Relaxed structures from a DFT study of Ti substituting for Cu at the (101)[010] symmetric tilt grain boundary in θ-CuAl2

They can include metastable forms and reference structures, such as a clean host or a free molecule. Learned potentials proposed many of the starting structures, and made any amorphous part.

A slab (112 Al and 56 Cu atoms), relaxed in r2SCAN with the first 28 atoms held:
168
Lattice="9.0021 -3.8423 0 6.0014 7.6847 0 0 0 38.04" pbc="T T F"
Cu 5.957 0.001 16.125
Cu 11.958 0.001 16.125
Cu 8.958 3.843 16.125
Cu 14.96 3.843 16.125
Al 8.061 -1.443 16.526
Al 5.061 2.399 16.526
Al 11.062 2.399 16.526
Al 8.061 6.241 16.526
Cu 6.03 -1.553 18.077
Al 4.078 0.04 18.078
Al 10.079 0.041 18.078
Al 1.004 0.894 18.084
Al 7.005 0.895 18.084
Cu 3.03 2.289 18.077
Cu 9.031 2.29 18.077
Al 7.079 3.883 18.078
Al 13.08 3.883 18.078
Al 4.005 4.737 18.084
Al 10.006 4.737 18.084
Cu 6.03 6.132 18.077
Al 8.042 -1.456 19.645
Al 5.041 2.386 19.645
Al 11.043 2.386 19.645
Al 8.042 6.228 19.645
Cu 5.951 -0.002 20.035
Cu 11.953 -0.001 20.035
Cu 8.952 3.841 20.035
Cu 14.954 3.84 20.035
Al 7.645 -1.689 6.256
Al 4.289 1.814 6.467
Al 10.437 2.04 6.518
Al 7.303 5.707 6.46
Cu 11.908 4.374 6.558
Cu 8.891 -3.78 6.712
Cu 5.905 -0.018 6.719
Cu 11.972 0.055 6.756
Al 3.923 -1.625 7.13
Al 10.098 -1.538 7.101
Al 13.049 2.254 7.122
Al 6.95 2.253 7.215
Al 7.997 -0.052 8.321
Al 1.958 -0.026 8.308
Al 5.017 3.797 8.282
Cu 5.98 -1.625 8.605
Cu 8.971 2.234 8.579
Al 10.86 3.756 8.568
Cu 5.992 6.113 8.645
Cu 3 2.259 8.655
Al 7.963 -3.102 8.932
Al 7.985 4.523 8.854
Al 4.996 0.691 8.966
Al 11.006 0.745 8.977
Al 3.935 -1.662 10.167
Al 9.945 -1.653 10.163
Al 6.96 2.204 10.158
Al 12.962 2.226 10.184
Cu 2.99 0.693 10.509
Cu 8.987 0.692 10.508
Cu 5.987 4.547 10.499
Cu 11.99 4.56 10.568
Al 6.95 -0.812 10.838
Al 6.94 6.901 10.849
Al 9.901 3.01 10.948
Al 3.937 3.06 10.851
Al 5.032 0.685 12.032
Al 11.031 0.685 12.048
Al 8.016 4.546 12.031
Al 8.03 -3.158 12.06
Cu 2.984 -0.809 12.384
Cu 8.988 -0.812 12.386
Cu 5.987 3.031 12.372
Cu 11.991 3.032 12.415
Al 2.027 1.536 12.709
Al 8.026 1.533 12.714
Al 5.024 5.373 12.712
Al 11.028 5.389 12.737
Al 6.948 -0.81 13.914
Al 3.945 3.028 13.905
Al 9.94 3.024 13.922
Al 6.939 6.872 13.9
Cu 8.988 -2.307 14.268
Cu 5.983 1.534 14.26
Cu 11.991 1.529 14.276
Cu 8.982 5.378 14.265
Al 3.952 0.023 14.583
Al 9.951 0.025 14.586
Al 6.955 3.86 14.577
Al 12.957 3.864 14.601
Al 2.084 1.533 15.719
Al 8.082 1.533 15.718
Al 5.09 5.369 15.718
Al 11.084 5.378 15.719
Al 5.079 5.376 20.449
Al 11.081 5.376 20.45
Al 2.077 1.535 20.45
Al 8.081 1.534 20.45
Al 3.945 0.029 21.574
Al 9.947 0.029 21.577
Al 6.946 3.872 21.575
Al 12.947 3.871 21.574
Cu 8.982 -2.308 21.895
Cu 5.982 1.534 21.892
Cu 11.984 1.534 21.893
Cu 8.983 5.376 21.893
Al 6.942 -0.812 22.249
Al 3.943 3.031 22.249
Al 9.945 3.031 22.248
Al 6.942 6.872 22.248
Al 2.034 1.533 23.433
Al 8.037 1.532 23.432
Al 5.036 5.375 23.432
Al 11.036 5.375 23.434
Cu 2.987 -0.813 23.774
Cu 8.989 -0.814 23.776
Cu 5.989 3.028 23.774
Cu 11.99 3.029 23.774
Al 8.037 -3.157 24.122
Al 5.037 0.685 24.12
Al 11.037 0.686 24.121
Al 8.036 4.529 24.12
Al 6.951 -0.808 25.311
Al 3.951 3.034 25.309
Al 9.952 3.035 25.309
Al 6.952 6.876 25.311
Cu 2.989 0.691 25.637
Cu 8.991 0.691 25.638
Cu 5.99 4.532 25.637
Cu 11.991 4.533 25.638
Al 3.954 -1.653 25.986
Al 9.955 -1.653 25.986
Al 6.954 2.189 25.986
Al 12.957 2.19 25.985
Al 8.043 -3.147 27.166
Al 5.042 0.695 27.167
Al 11.044 0.696 27.165
Al 8.043 4.538 27.166
Cu 6.006 -1.655 27.507
Cu 3.004 2.187 27.505
Cu 9.006 2.188 27.505
Cu 6.006 6.029 27.506
Al 2.038 -0.156 27.849
Al 8.038 -0.154 27.849
Al 5.038 3.687 27.848
Al 11.039 3.688 27.849
Al 3.979 -1.654 29.033
Al 9.979 -1.654 29.032
Al 6.978 2.189 29.032
Al 12.98 2.188 29.031
Cu 5.994 -0.125 29.372
Cu 2.993 3.717 29.37
Cu 8.995 3.717 29.371
Cu 5.994 7.56 29.37
Al 6.977 -2.43 29.732
Al 3.976 1.412 29.732
Al 9.978 1.412 29.73
Al 6.977 5.255 29.732
Al 1.997 -0.081 30.885
Al 8 -0.081 30.884
Al 4.998 3.761 30.885
Al 11.001 3.761 30.883
Cu 9.022 -2.379 31.267
Cu 6.021 1.464 31.267
Cu 12.023 1.463 31.266
Cu 9.022 5.306 31.267
Al 4.675 -0.602 31.533
Al 10.681 -0.605 31.531
Al 7.678 3.239 31.532
Al 13.681 3.238 31.531
